Relaxed point defects in Ba9Ge4O (I4/m)

Each is one defect in a periodic cell, named by the atoms that it adds and removes. Nearby atoms may have rearranged, and its site needn't be the most stable one. Unless it was free, the lattice is the bulk crystal's, which may come from another functional.

O in place of one Ge atom (Ba36Ge15O5, charge +1, atomic moments summing to 0.2 μB), relaxed in r2SCAN:
56
Lattice="0 0 11.1823 0 -13.4907 0 13.4907 0 0" pbc="T T T"
Ge 3.332 -12.19 0.024
Ba 8.624 -11.855 0.006
Ge 12.172 -10.241 0.002
Ba 5.229 -9.057 0.028
Ba 4.562 -5.325 0.001
Ba 8.377 -4.428 0.007
Ba 13.435 -0.038 0
Ba 1.384 -11.045 2.547
Ba 1.851 -5.165 2.471
Ba 11.127 -12.029 2.749
Ba 11.456 -8.382 2.749
Ge 5.367 -3.378 2.739
O 0.012 -13.46 2.789
Ba 5.112 -11.459 2.842
Ge 8.072 -9.983 2.775
Ge 3.452 -8.021 2.813
Ba 6.728 -6.684 2.819
Ge 10.109 -5.351 2.802
Ba 8.394 -1.971 2.753
Ba 2.382 -1.251 3.037
Ba 12.039 -2.282 3.059
Ba 13.48 -13.198 5.587
Ge 3.284 -12.185 5.611
Ba 8.651 -11.812 5.598
Ge 12.091 -10.107 5.593
Ba 5.311 -8.961 5.609
Ba 1.621 -8.759 5.576
Ba 9.057 -8.191 5.577
O 6.744 -6.694 5.587
Ba 4.231 -5.219 5.578
Ba 12.047 -5.11 5.602
Ba 8.224 -4.447 5.567
Ge 1.281 -3.263 5.566
Ba 5.096 -1.525 5.576
Ge 10.102 -1.275 5.582
Ba 12.024 -2.263 8.13
Ba 2.385 -1.27 8.094
O 0.014 -13.455 8.382
Ba 5.091 -11.43 8.361
Ge 8.066 -9.99 8.38
Ba 11.477 -8.383 8.398
Ge 3.461 -8.02 8.351
Ba 6.728 -6.669 8.354
Ge 10.111 -5.371 8.422
Ge 5.318 -3.385 8.44
Ba 8.373 -1.996 8.414
Ba 11.121 -12.035 8.46
Ba 1.387 -11.071 8.619
Ba 1.856 -5.166 8.698
Ba 9.002 -8.176 11.15
Ge 10.241 -1.286 11.148
Ba 1.449 -8.248 11.173
O 6.74 -6.697 11.18
O 1.124 -5.734 11.177
Ba 12.174 -4.861 11.179
Ba 5.124 -1.443 11.169

O in place of one Ba atom (Ba35Ge16O5, charge -2), loosely relaxed in r2SCAN:
56
Lattice="0 0 11.1823 0 -13.4907 0 13.4907 0 0" pbc="T T T"
Ge 12.13 -10.2 0.004
Ba 5.141 -8.774 0.022
O 6.876 -6.932 0.005
O 2.756 -4.097 0.006
Ge 1.067 -3.069 -0.001
Ba 2.452 -5.119 2.264
Ba 11.206 -12.16 2.608
Ba 5.165 -11.595 2.696
Ba 12.328 -2.447 2.725
Ba 8.57 -2.12 2.721
Ge 8.109 -10.088 2.787
Ba 11.538 -8.39 2.774
Ba 6.662 -6.763 2.813
Ge 3.338 -8.237 2.862
Ge 9.969 -5.457 2.856
Ge 5.534 -3.428 2.884
O 0.049 -0.02 2.864
Ba 2.433 -1.331 3.127
Ba 1.452 -11.096 3.151
Ba 9.017 -8.207 5.549
Ge 3.397 -12.373 5.587
Ba 8.845 -11.866 5.589
Ge 12.237 -10.174 5.585
Ba 5.155 -9.141 5.56
Ba 1.291 -7.848 5.594
O 6.699 -6.832 5.587
Ba 4.337 -5.197 5.61
Ba 11.787 -4.72 5.619
Ba 8.118 -4.463 5.624
Ge 1.368 -3.462 5.566
Ba 5.355 -1.523 5.57
Ge 10.181 -1.422 5.581
Ba 13.235 -0.029 5.582
Ba 1.459 -11.107 7.991
Ba 2.431 -1.34 8.01
Ge 3.363 -8.238 8.257
Ba 6.651 -6.838 8.339
Ge 5.535 -3.426 8.277
O 0.053 -0.026 8.298
Ge 8.131 -10.101 8.356
Ba 11.506 -8.396 8.376
Ge 9.931 -5.483 8.386
Ba 5.174 -11.571 8.47
Ba 12.317 -2.417 8.492
Ba 8.547 -2.035 8.453
Ba 11.206 -12.128 8.565
Ba 2.462 -5.119 8.933
Ba 7.46 -4.525 11.111
Ba 0.291 -13.357 11.179
Ge 3.393 -12.179 11.179
Ba 8.516 -11.956 11.177
Ba 1.646 -9.003 11.153
Ba 9.075 -8.228 11.153
Ba 11.505 -4.762 11.179
Ba 4.38 -2.126 11.164
Ge 10.422 -1.298 11.171

O in place of one Ba atom (Ba35Ge16O5, charge -4), relaxed in r2SCAN:
56
Lattice="0 0 11.1823 0 -13.4907 0 13.4907 0 0" pbc="T T T"
Ge 3.096 -12.108 0.004
Ba 8.733 -11.831 0.01
Ge 12.09 -10.146 0.013
Ba 4.85 -7.797 0.009
O 7.059 -6.62 0.001
O 3.456 -5.717 0.008
Ba 2.287 -5.302 2.205
Ba 5.107 -11.345 2.525
Ba 2.423 -1.295 2.576
Ba 12.214 -2.369 2.652
O 0.021 -13.484 2.829
Ge 8.137 -10.028 2.809
Ba 11.542 -8.337 2.755
Ba 6.79 -6.657 2.836
Ge 10.072 -5.38 2.831
Ba 8.404 -1.899 2.775
Ba 11.18 -12.091 2.941
Ba 1.422 -11.133 3.024
Ge 3.38 -8.296 2.972
Ge 5.583 -3.49 3.023
Ge 3.355 -12.137 5.613
Ba 8.535 -11.904 5.575
Ge 12.129 -10.203 5.576
Ba 5.267 -9.125 5.582
Ba 1.45 -8.468 5.582
Ba 9.093 -8.15 5.561
O 6.813 -6.781 5.585
Ba 4.214 -5.308 5.58
Ba 11.934 -4.704 5.579
Ba 8.126 -4.356 5.606
Ge 1.427 -3.29 5.557
Ba 4.686 -1.634 5.588
Ge 10.227 -1.274 5.586
Ba 0.059 -0.192 5.587
Ba 1.404 -11.117 8.13
Ba 11.176 -12.116 8.237
Ge 3.394 -8.297 8.186
Ge 5.571 -3.527 8.164
Ge 8.162 -10.058 8.331
Ba 6.777 -6.686 8.313
Ge 10.082 -5.432 8.349
O 0.031 -0.001 8.349
Ba 11.505 -8.375 8.398
Ba 8.331 -1.79 8.392
Ba 12.203 -2.383 8.504
Ba 2.445 -1.266 8.605
Ba 5.106 -11.313 8.673
Ba 2.324 -5.29 8.971
Ba 8.153 -4.372 11.116
Ge 10.184 -1.298 11.148
Ba 13.416 -13.279 11.169
Ba 1.641 -8.873 11.173
Ba 8.962 -8.261 11.165
Ba 11.759 -4.815 11.169
Ba 4.481 -3.334 11.18
Ge 0.982 -2.999 11.18

Ge in place of one O atom (Ba36Ge17O3, charge -2), relaxed in r2SCAN:
56
Lattice="0 0 11.1823 0 -13.4907 0 13.4907 0 0" pbc="T T T"
Ba 5.298 -9.07 0.037
Ba 9.066 -8.185 0.025
Ba 4.42 -5.305 0.042
Ba 8.188 -4.426 0.022
Ba 10.926 -11.927 2.805
Ba 5.178 -11.59 2.8
Ba 1.601 -10.947 2.763
Ge 8.003 -9.973 2.791
Ba 11.592 -8.364 2.779
Ge 3.479 -7.996 2.783
Ba 6.746 -6.743 2.794
Ge 10.015 -5.493 2.801
Ba 1.901 -5.127 2.802
Ge 5.488 -3.515 2.791
Ba 11.892 -2.539 2.832
Ba 8.312 -1.898 2.783
Ba 2.562 -1.565 2.775
Ge 13.489 0 2.792
Ba 9.078 -8.185 5.54
Ba 8.191 -4.417 5.548
Ba 8.633 -11.871 5.631
Ge 12.138 -10.075 5.643
Ba 5.304 -9.06 5.564
Ba 1.61 -8.646 5.615
O 6.747 -6.741 5.593
Ba 4.433 -5.3 5.556
Ba 11.917 -4.909 5.623
Ge 1.352 -3.389 5.621
Ba 4.846 -1.619 5.596
Ge 10.077 -1.34 5.6
Ge 3.424 -12.133 5.653
Ba 0.016 -13.454 5.769
Ba 11.178 -11.925 8.407
Ba 5.203 -11.496 8.4
Ba 1.573 -11.172 8.4
Ge 8.122 -9.989 8.38
Ba 11.487 -8.302 8.387
Ge 3.495 -8.121 8.376
Ba 6.747 -6.742 8.385
Ge 9.998 -5.366 8.392
Ba 2.005 -5.187 8.38
Ge 5.369 -3.498 8.384
Ba 11.924 -2.31 8.363
Ba 8.287 -1.992 8.369
Ba 2.31 -1.564 8.356
O 13.488 -0.002 8.382
Ba 0.001 -0.018 10.998
Ge 12.141 -10.1 11.142
Ba 1.579 -8.58 11.146
Ge 1.364 -3.413 11.12
Ba 4.856 -1.617 11.134
Ge 10.069 -1.354 11.114
Ge 3.414 -12.146 11.168
Ba 8.649 -11.867 11.168
O 6.75 -6.75 11.175
Ba 11.884 -4.828 11.151

Ge in place of one O atom (Ba36Ge17O3, charge -1, atomic moments summing to 0.5 μB), relaxed in r2SCAN:
56
Lattice="0 0 11.1823 0 -13.4907 0 13.4907 0 0" pbc="T T T"
Ba 5.313 -9.075 0.018
Ba 9.062 -8.184 0.007
Ba 4.425 -5.302 0.031
Ba 1.541 -10.945 2.72
Ba 10.884 -11.902 2.813
Ba 5.139 -11.559 2.813
Ge 8.002 -9.989 2.785
Ba 11.581 -8.338 2.776
Ge 3.48 -8.05 2.782
Ba 6.747 -6.743 2.792
Ge 10.014 -5.438 2.803
Ba 1.912 -5.15 2.806
Ge 5.49 -3.498 2.799
Ba 8.353 -1.928 2.769
Ba 2.606 -1.59 2.77
Ge -0.001 -0.001 2.793
Ba 11.951 -2.542 2.87
Ba 8.631 -11.866 5.643
Ge 12.127 -10.075 5.628
Ba 5.309 -9.064 5.588
Ba 1.612 -8.665 5.615
Ba 9.068 -8.186 5.553
O 6.744 -6.74 5.588
Ba 4.433 -5.3 5.577
Ba 11.911 -4.931 5.628
Ba 8.181 -4.412 5.567
Ge 1.333 -3.38 5.599
Ba 4.888 -1.601 5.608
Ge 10.097 -1.322 5.588
Ge 3.4 -12.142 5.655
Ba 0.045 -13.405 5.802
Ba 11.936 -2.327 8.325
Ba 2.324 -1.56 8.35
Ba 11.165 -11.932 8.414
Ba 5.187 -11.519 8.396
Ba 1.56 -11.156 8.439
Ge 8.111 -9.996 8.384
Ba 11.503 -8.312 8.389
Ge 3.488 -8.114 8.373
Ba 6.747 -6.743 8.383
Ge 10.004 -5.377 8.396
Ba 1.988 -5.179 8.378
Ge 5.381 -3.492 8.382
Ba 8.305 -1.971 8.37
O 13.486 -0.005 8.382
Ba 13.464 -0.063 10.964
Ba 1.582 -8.557 11.142
Ba 11.881 -4.813 11.15
Ge 1.372 -3.411 11.135
Ba 4.858 -1.622 11.122
Ge 10.097 -1.342 11.108
Ge 3.394 -12.165 11.179
Ba 8.606 -11.885 11.158
Ge 12.161 -10.109 11.166
O 6.75 -6.748 11.178
Ba 8.184 -4.424 11.179

Ge in place of one Ba atom (Ba35Ge17O4, charge -2, atomic moments summing to 0.7 μB), relaxed in r2SCAN:
56
Lattice="0 0 11.1823 0 -13.4907 0 13.4907 0 0" pbc="T T T"
Ge 3.766 -12.389 0.026
Ba 9.004 -11.784 0.017
Ba 5.206 -9.119 0.029
O 6.723 -6.815 0.002
Ge 9.628 -1.43 0.023
Ge 12.339 -10.509 0.142
Ba 8.993 -8.199 0.058
Ba 8.192 -4.526 0.053
Ge 13.008 -12.996 0.453
Ba 2.203 -1.328 1.869
O 13.363 -13.328 2.423
Ba 1.522 -11.137 2.412
Ba 12.017 -2.198 2.366
Ge 5.376 -3.489 2.677
Ge 8.113 -9.996 2.817
Ba 11.628 -8.318 2.784
Ge 3.363 -8.113 2.779
Ba 6.634 -6.755 2.772
Ba 5.208 -11.571 2.852
Ge 9.996 -5.392 2.914
Ba 1.949 -5.084 2.872
Ba 8.345 -2.044 2.973
Ba 11.071 -12.029 3.089
Ba 4.513 -1.682 5.374
Ge 1.456 -3.243 5.525
Ge 10.293 -1.207 5.522
Ge 3.37 -12.091 5.605
Ge 12.062 -10.156 5.623
Ba 5.274 -9.036 5.558
Ba 9.133 -8.116 5.561
O 6.713 -6.744 5.573
Ba 4.391 -5.304 5.612
Ba 8.075 -4.489 5.568
Ba 0.26 -0.103 5.575
Ba 8.484 -11.861 5.654
Ba 1.631 -9.052 5.683
Ba 11.82 -4.366 5.708
O 0.074 -13.475 8.149
Ba 11.24 -12.198 8.097
Ba 1.786 -5.229 8.172
Ba 8.521 -2.148 8.216
Ba 5.162 -11.505 8.344
Ge 9.974 -5.466 8.327
Ge 5.42 -3.438 8.31
Ge 8.153 -10.005 8.44
Ge 3.421 -8.134 8.414
Ba 6.714 -6.801 8.408
Ba 11.486 -8.493 8.487
Ba 2.512 -1.527 8.644
Ba 1.367 -11.442 9.048
Ba 12.394 -1.956 9.246
Ba 4.399 -5.188 11.086
Ba 11.712 -5.037 11.132
Ge 1.191 -3.8 11.059
Ba 5.855 -1.387 11.14
Ba 1.356 -7.972 11.159

Ge in place of one Ba atom (Ba35Ge17O4, charge -4), loosely relaxed in r2SCAN:
56
Lattice="0 0 11.1823 0 -13.4907 0 13.4907 0 0" pbc="T T T"
Ba 12.598 -5.681 0.042
Ba 8.958 -8.288 0.091
Ba 4.94 -9.062 0.165
Ge 1.644 -7.843 1.467
Ba 1.439 -10.987 2.503
Ba 11.944 -8.328 2.634
Ba 11.989 -2.415 2.553
Ba 11.08 -12.077 2.715
Ba 6.826 -6.61 2.705
Ge 10.16 -5.483 2.713
Ba 8.325 -1.979 2.746
Ba 2.265 -1.276 2.737
O 13.404 -0.022 2.673
Ba 5.15 -11.757 2.772
Ge 7.992 -10.139 2.76
Ba 2.123 -4.96 2.813
Ge 5.414 -3.471 2.757
Ge 3.627 -8.015 3.027
Ba 9.185 -8.217 5.25
Ba 5.487 -9.133 5.376
Ba 13.449 -13.472 5.504
Ge 3.298 -12.248 5.467
Ge 12.045 -10.237 5.452
O 6.834 -6.776 5.46
Ba 11.986 -4.822 5.532
Ge 10.196 -1.43 5.49
Ba 8.661 -11.959 5.558
Ba 4.446 -5.521 5.626
Ba 8.267 -4.496 5.626
Ge 1.377 -3.22 5.594
Ba 4.699 -1.786 5.595
Ba 1.692 -9.057 5.684
Ge 8.02 -10.091 8.225
Ge 3.653 -7.962 8.151
Ba 11.3 -12.119 8.267
Ba 4.892 -11.374 8.278
Ba 11.209 -8.547 8.259
Ba 8.362 -1.9 8.315
Ba 2.203 -0.897 8.344
Ba 6.809 -6.869 8.367
Ge 10.14 -5.461 8.371
Ba 2.126 -4.949 8.364
Ge 5.5 -3.55 8.367
O 13.279 -0.234 8.355
Ba 12.069 -2.512 8.536
Ba 1.397 -9.64 9.963
Ba 8.521 -11.878 11.049
Ba 8.338 -4.475 11.049
Ba 13.341 -13.476 11.124
Ge 11.825 -10.273 11.079
Ge 1.306 -3.144 11.115
Ba 4.723 -1.793 11.088
Ge 10.053 -1.271 11.128
Ge 3.362 -12.233 11.164
O 6.72 -6.771 11.163
Ba 4.268 -5.6 11.168

Ge in place of one Ba atom (Ba35Ge17O4, charge -1, atomic moments summing to 0.3 μB), relaxed in r2SCAN:
56
Lattice="0 0 11.1823 0 -13.4907 0 13.4907 0 0" pbc="T T T"
Ge 3.648 -12.343 0.026
Ba 8.904 -11.743 0.043
Ba 5.239 -9.088 0.036
O 6.802 -6.732 0.005
Ba 11.82 -4.994 0.005
Ge 12.175 -10.588 0.135
Ba 9.041 -8.161 0.078
Ba 8.244 -4.452 0.068
Ge 10.184 -1.233 0.116
Ge 12.561 -13.198 0.405
Ba 2.027 -1.303 1.76
O 13.185 -13.416 2.332
Ba 1.37 -11.185 2.396
Ge 5.45 -3.473 2.649
Ba 12.059 -2.366 2.738
Ge 8.054 -9.985 2.846
Ba 11.638 -8.311 2.792
Ge 3.357 -8.155 2.762
Ba 6.677 -6.716 2.78
Ba 2.056 -5.081 2.817
Ba 5.099 -11.497 2.859
Ge 10.008 -5.377 2.92
Ba 8.403 -2.001 2.92
Ba 10.977 -12.032 3.134
Ba 4.535 -1.652 5.272
Ge 1.42 -3.235 5.469
Ge 3.335 -12.09 5.622
Ge 12.069 -10.165 5.641
Ba 5.299 -9.006 5.561
Ba 9.118 -8.122 5.553
O 6.737 -6.71 5.584
Ba 4.432 -5.286 5.612
Ba 8.094 -4.412 5.631
Ge 10.251 -1.26 5.569
Ba 0.246 -0.064 5.561
Ba 8.42 -11.888 5.69
Ba 1.634 -9.035 5.682
Ba 11.845 -4.521 5.762
Ba 11.227 -12.229 8.13
Ba 1.835 -5.261 8.139
O 0.102 -0.03 8.094
Ge 5.515 -3.38 8.269
Ba 5.11 -11.466 8.35
Ge 8.129 -9.995 8.44
Ge 3.465 -8.131 8.407
Ba 6.769 -6.784 8.411
Ge 10.017 -5.431 8.415
Ba 8.618 -2.07 8.352
Ba 11.473 -8.499 8.497
Ba 2.571 -1.529 8.471
Ba 1.28 -11.478 9.036
Ba 12.515 -2.099 9.069
Ba 4.474 -5.17 11.035
Ge 1.31 -3.812 10.995
Ba 1.394 -8.087 11.138
Ba 5.645 -1.38 11.157

Ge in place of one Ba atom (Ba35Ge17O4, charge -3, atomic moments summing to 0.4 μB), relaxed in r2SCAN:
56
Lattice="0 0 11.1823 0 -13.4907 0 13.4907 0 0" pbc="T T T"
Ba 12.55 -5.669 0
Ba 4.983 -9.074 0.12
Ba 8.956 -8.303 0.098
Ge 1.692 -7.853 1.417
Ba 1.451 -11.03 2.51
Ba 12.004 -2.407 2.554
Ba 11.081 -12.059 2.708
Ba 11.998 -8.308 2.657
Ba 6.805 -6.613 2.719
Ge 10.143 -5.502 2.722
Ba 8.319 -2 2.746
Ba 2.258 -1.303 2.735
O 13.412 -0.013 2.671
Ba 5.161 -11.752 2.774
Ge 7.969 -10.125 2.76
Ba 2.105 -4.947 2.83
Ge 5.397 -3.491 2.761
Ge 3.597 -8.036 3.009
Ba 9.172 -8.222 5.232
Ba 5.496 -9.13 5.436
Ba 13.442 -13.466 5.511
Ge 3.293 -12.235 5.461
Ge 12.051 -10.23 5.455
O 6.83 -6.77 5.477
Ba 11.969 -4.786 5.542
Ge 10.188 -1.427 5.49
Ba 8.676 -11.937 5.557
Ba 4.46 -5.467 5.64
Ba 8.257 -4.481 5.636
Ge 1.378 -3.207 5.592
Ba 4.727 -1.767 5.586
Ba 1.674 -9.084 5.72
Ge 8.002 -10.092 8.226
Ge 3.634 -7.949 8.182
Ba 11.302 -12.112 8.279
Ba 4.906 -11.426 8.282
Ba 11.202 -8.545 8.257
Ba 2.086 -4.942 8.344
Ba 8.345 -1.889 8.315
Ba 2.197 -0.925 8.33
Ba 6.836 -6.871 8.375
Ge 10.146 -5.464 8.388
Ge 5.492 -3.55 8.363
O 13.282 -0.229 8.361
Ba 12.062 -2.509 8.548
Ba 1.388 -9.722 9.916
Ba 8.342 -4.464 11.046
Ba 13.362 -13.482 11.114
Ba 8.521 -11.871 11.053
Ge 11.828 -10.258 11.094
Ba 4.331 -5.518 11.105
Ge 1.3 -3.18 11.117
Ba 4.729 -1.797 11.088
Ge 10.056 -1.264 11.127
Ge 3.363 -12.254 11.168
O 6.711 -6.781 11.171

Ba in place of one O atom (Ba37Ge16O3, charge +4), loosely relaxed in r2SCAN:
56
Lattice="0 0 11.1823 0 -13.4907 0 13.4907 0 0" pbc="T T T"
Ba 5.327 -9.045 0.015
Ba 9.043 -8.193 0.005
Ba 4.435 -5.311 0.014
Ge 1.33 -3.178 0.046
Ge 3.195 -12.128 0.071
Ge 12.154 -10.295 0.062
Ge 10.305 -1.312 0.054
Ba 13.482 -13.481 2.764
Ba 10.629 -11.81 2.816
Ba 5.143 -11.595 2.799
Ba 1.692 -10.639 2.84
Ge 7.992 -10.014 2.782
Ba 11.623 -8.348 2.782
Ge 3.467 -7.973 2.784
Ba 6.751 -6.75 2.791
Ge 10.025 -5.517 2.803
Ba 1.881 -5.133 2.796
Ge 5.502 -3.477 2.808
Ba 11.804 -2.851 2.773
Ba 8.366 -1.9 2.779
Ba 2.858 -1.672 2.792
Ge 3.21 -12.185 5.54
Ge 12.17 -10.293 5.538
Ge 1.328 -3.216 5.536
Ge 10.281 -1.353 5.52
Ba 5.306 -9.041 5.6
Ba 1.544 -8.489 5.645
Ba 9.049 -8.183 5.567
O 6.744 -6.743 5.584
Ba 4.437 -5.299 5.597
Ba 8.195 -4.45 5.584
Ba 4.942 -1.579 5.643
Ba 8.578 -11.924 5.661
Ba 11.887 -4.881 5.658
Ba 13.461 -0.015 5.95
Ba 1.44 -11.033 8.31
Ba 2.481 -1.443 8.323
Ba 11.042 -12.052 8.415
Ba 5.057 -11.553 8.395
Ge 8.031 -10.076 8.37
Ba 11.557 -8.444 8.364
Ge 3.423 -8.031 8.37
Ba 6.746 -6.748 8.38
Ge 10.075 -5.47 8.407
Ba 1.951 -5.057 8.418
Ge 5.473 -3.419 8.402
Ba 12.026 -2.446 8.427
Ba 8.449 -1.939 8.388
O 0.011 -0.008 8.355
Ba 0.034 -13.473 10.761
Ba 8.576 -11.907 11.132
Ba 1.599 -8.64 11.107
Ba 11.939 -4.965 11.132
Ba 4.883 -1.57 11.103
O 6.75 -6.737 11.179
Ba 8.201 -4.449 11.171

Ba in place of one Ge atom (Ba37Ge15O4, charge +2), relaxed in r2SCAN:
56
Lattice="0 0 11.1823 0 -13.4907 0 13.4907 0 0" pbc="T T T"
Ge 3.314 -12.617 0.007
Ba 11.84 -4.68 0.003
Ba 6.069 -1.103 0.013
Ba 5.256 -9.275 0.058
Ba 9.056 -8.215 0.14
Ba 1.328 -11.135 2.415
Ge 5.154 -3.365 2.514
Ba 11.852 -8.147 2.726
O 13.388 -13.442 2.811
Ba 5.029 -11.676 2.823
Ge 7.9 -10.115 2.75
Ge 3.364 -8.2 2.793
Ba 6.614 -6.774 2.828
Ge 9.914 -5.433 2.805
Ba 8.412 -2.18 2.845
Ba 11.036 -11.98 2.856
Ba 1.966 -5.224 2.885
Ba 12.064 -2.287 2.975
Ba 2.287 -1.175 3.247
Ba 9.051 -8.343 5.387
Ba 13.323 -13.198 5.6
Ge 3.229 -12.273 5.601
Ba 8.476 -11.996 5.594
Ge 12.015 -10.106 5.562
Ba 5.249 -9.108 5.575
Ba 1.625 -8.964 5.605
O 6.649 -6.752 5.59
Ba 11.901 -4.979 5.584
Ba 8.251 -4.579 5.618
Ge 1.236 -3.3 5.605
Ba 5.094 -1.64 5.568
Ge 10.124 -1.353 5.564
Ba 4.404 -5.297 5.752
Ba 2.311 -1.152 7.926
Ba 12.047 -2.303 8.217
Ba 11.039 -12.024 8.311
Ba 1.77 -5.271 8.332
Ba 8.383 -2.131 8.328
O 13.387 -13.407 8.369
Ba 5.047 -11.602 8.367
Ge 8.02 -10.108 8.366
Ba 11.433 -8.329 8.39
Ge 3.433 -8.121 8.378
Ba 6.81 -6.973 8.359
Ge 10.007 -5.364 8.396
Ge 5.126 -3.325 8.615
Ba 1.325 -11.126 8.75
Ba 4.542 -5.655 11.064
Ba 8.884 -11.771 11.172
Ge 12.155 -10.222 11.181
Ba 1.399 -8.234 11.157
O 6.729 -6.908 11.178
Ba 8.157 -4.535 11.159
Ba 2.975 -2.486 11.159
Ge 9.998 -1.385 11.161
Ba 13.179 -0.031 11.174

Ba in place of one Ge atom (Ba37Ge15O4, charge +4), loosely relaxed in r2SCAN:
56
Lattice="0 0 11.1823 0 -13.4907 0 13.4907 0 0" pbc="T T T"
Ge 12.187 -10.314 0.007
Ba 11.686 -4.597 0.027
Ba 6.153 -0.976 0.043
Ba 13.192 -0.127 0.012
Ba 5.271 -9.266 0.072
Ba 8.998 -8.136 0.133
Ba 1.332 -11.168 2.395
Ge 5.178 -3.314 2.506
Ge 7.93 -10.083 2.747
Ba 11.645 -8.351 2.73
Ba 11.021 -12.141 2.839
Ba 5.045 -11.632 2.808
Ge 3.319 -8.191 2.752
Ba 6.586 -6.714 2.842
Ge 9.929 -5.472 2.792
Ba 8.475 -2.193 2.828
O 13.407 -0.025 2.819
Ba 2.028 -5.17 2.906
Ba 12.127 -2.384 3.158
Ba 2.336 -1.187 3.302
Ba 8.996 -8.311 5.416
Ba 5.209 -9.045 5.543
Ba 5.332 -1.52 5.541
Ba 13.332 -13.123 5.588
Ge 3.264 -12.286 5.597
Ba 8.542 -11.898 5.587
Ge 11.989 -10.112 5.581
Ba 1.578 -8.929 5.591
O 6.639 -6.721 5.599
Ba 11.911 -5.309 5.574
Ba 8.268 -4.563 5.638
Ge 1.149 -3.405 5.571
Ge 10.076 -1.321 5.58
Ba 4.393 -5.264 5.838
Ba 2.366 -1.187 7.85
Ba 12.078 -2.344 8.06
O 13.424 -13.482 8.341
Ba 11.032 -12.138 8.338
Ba 6.801 -6.97 8.346
Ba 1.728 -5.19 8.329
Ba 8.413 -2.088 8.35
Ba 5.045 -11.535 8.387
Ge 8.026 -10.098 8.385
Ba 11.407 -8.413 8.405
Ge 3.386 -8.06 8.376
Ge 10.023 -5.403 8.418
Ge 5.171 -3.288 8.608
Ba 1.295 -11.181 8.75
Ba 4.474 -5.659 11.008
Ba 1.353 -8.208 11.136
Ba 8.021 -4.495 11.138
Ge 3.332 -12.565 11.161
Ba 8.892 -11.718 11.175
O 6.68 -6.877 11.174
Ba 3.125 -2.354 11.169
Ge 10.025 -1.38 11.165

Ba in place of one Ge atom (Ba37Ge15O4, charge -2), relaxed in r2SCAN:
56
Lattice="0 0 11.1823 0 -13.4907 0 13.4907 0 0" pbc="T T T"
Ge 3.25 -12.285 0.016
Ba 8.676 -12.009 0
Ge 12.156 -10.136 0.001
Ba 5.219 -9.227 0.021
Ba 1.484 -8.335 0.022
Ba 8.15 -4.473 0.017
Ba 5.114 -1.496 0.028
Ba 4.498 -5.54 0.096
Ba 1.477 -11.096 2.684
Ba 11.53 -8.229 2.745
O 13.46 -13.4 2.793
Ba 11.137 -11.949 2.848
Ba 5.198 -11.66 2.814
Ge 8.109 -10.073 2.774
Ge 3.536 -8.149 2.787
Ba 6.808 -6.856 2.818
Ge 9.956 -5.328 2.842
Ge 5.331 -3.515 2.768
Ba 8.336 -2.047 2.785
Ba 11.995 -2.273 2.864
Ba 2.299 -1.275 2.951
Ba 1.981 -5.168 3.061
Ba 1.682 -8.814 5.538
Ba 4.528 -5.359 5.527
Ba 13.434 -13.371 5.586
Ge 3.279 -12.17 5.597
Ba 8.603 -11.931 5.586
Ge 12.12 -10.11 5.595
Ba 5.297 -9.131 5.58
O 6.761 -6.811 5.604
Ba 11.985 -4.875 5.627
Ba 8.261 -4.485 5.605
Ge 1.289 -3.104 5.58
Ba 4.799 -1.715 5.573
Ge 10.144 -1.329 5.616
Ba 9.097 -8.24 5.68
Ba 2.094 -5.274 8.076
Ba 2.353 -1.162 8.116
Ba 11.12 -11.949 8.339
Ba 11.994 -2.279 8.283
O 13.45 -13.41 8.388
Ba 5.135 -11.592 8.379
Ge 8.053 -10.106 8.373
Ge 3.499 -8.266 8.382
Ba 11.794 -8.111 8.435
Ba 6.687 -6.804 8.385
Ge 9.875 -5.421 8.379
Ba 8.251 -2.019 8.427
Ba 1.469 -11.07 8.486
Ge 5.173 -3.502 8.459
Ba 1.556 -3.293 10.981
Ba 9.017 -8.307 11.083
Ba 13.344 -13.263 11.172
O 6.741 -6.846 11.179
Ba 11.751 -4.79 11.152
Ge 10.288 -1.438 11.158

Ba in place of one Ge atom (Ba37Ge15O4, charge +3, atomic moments summing to 0.2 μB), relaxed in r2SCAN:
56
Lattice="0 0 11.1823 0 -13.4907 0 13.4907 0 0" pbc="T T T"
Ge 12.148 -10.279 0.002
Ba 11.804 -4.658 0.036
Ba 6.112 -1.047 0.04
Ba 5.263 -9.268 0.06
Ba 9.044 -8.2 0.139
Ba 1.338 -11.15 2.419
Ge 5.16 -3.351 2.499
Ge 7.903 -10.117 2.746
Ba 11.836 -8.161 2.711
O 13.393 -13.468 2.812
Ba 5.023 -11.663 2.819
Ge 3.367 -8.217 2.774
Ba 6.606 -6.761 2.829
Ge 9.903 -5.43 2.807
Ba 8.415 -2.185 2.843
Ba 11.031 -12.001 2.855
Ba 1.975 -5.246 2.879
Ba 12.052 -2.295 3.034
Ba 2.29 -1.182 3.276
Ba 9.051 -8.33 5.382
Ba 5.147 -1.634 5.55
Ba 13.331 -13.168 5.594
Ge 3.249 -12.288 5.597
Ba 8.488 -11.962 5.58
Ge 12.025 -10.103 5.561
Ba 5.252 -9.108 5.568
Ba 1.626 -8.959 5.595
O 6.644 -6.753 5.594
Ba 11.879 -5.042 5.585
Ba 8.23 -4.58 5.631
Ge 1.217 -3.36 5.576
Ge 10.102 -1.345 5.574
Ba 4.394 -5.317 5.801
Ba 2.315 -1.167 7.9
Ba 12.038 -2.284 8.187
Ba 11.035 -12.036 8.305
Ba 1.725 -5.222 8.346
Ba 8.385 -2.111 8.339
O 13.395 -13.421 8.357
Ba 5.033 -11.579 8.369
Ge 8.014 -10.121 8.373
Ba 11.458 -8.348 8.396
Ge 3.414 -8.079 8.374
Ba 6.827 -6.991 8.36
Ge 10.022 -5.378 8.415
Ge 5.15 -3.304 8.625
Ba 1.326 -11.134 8.731
Ba 4.517 -5.671 11.033
Ba 3.045 -2.424 11.149
Ge 3.312 -12.598 11.173
Ba 8.9 -11.765 11.171
Ba 1.359 -8.241 11.17
O 6.718 -6.903 11.175
Ba 8.118 -4.525 11.15
Ge 10.026 -1.398 11.171
Ba 13.196 -0.044 11.174
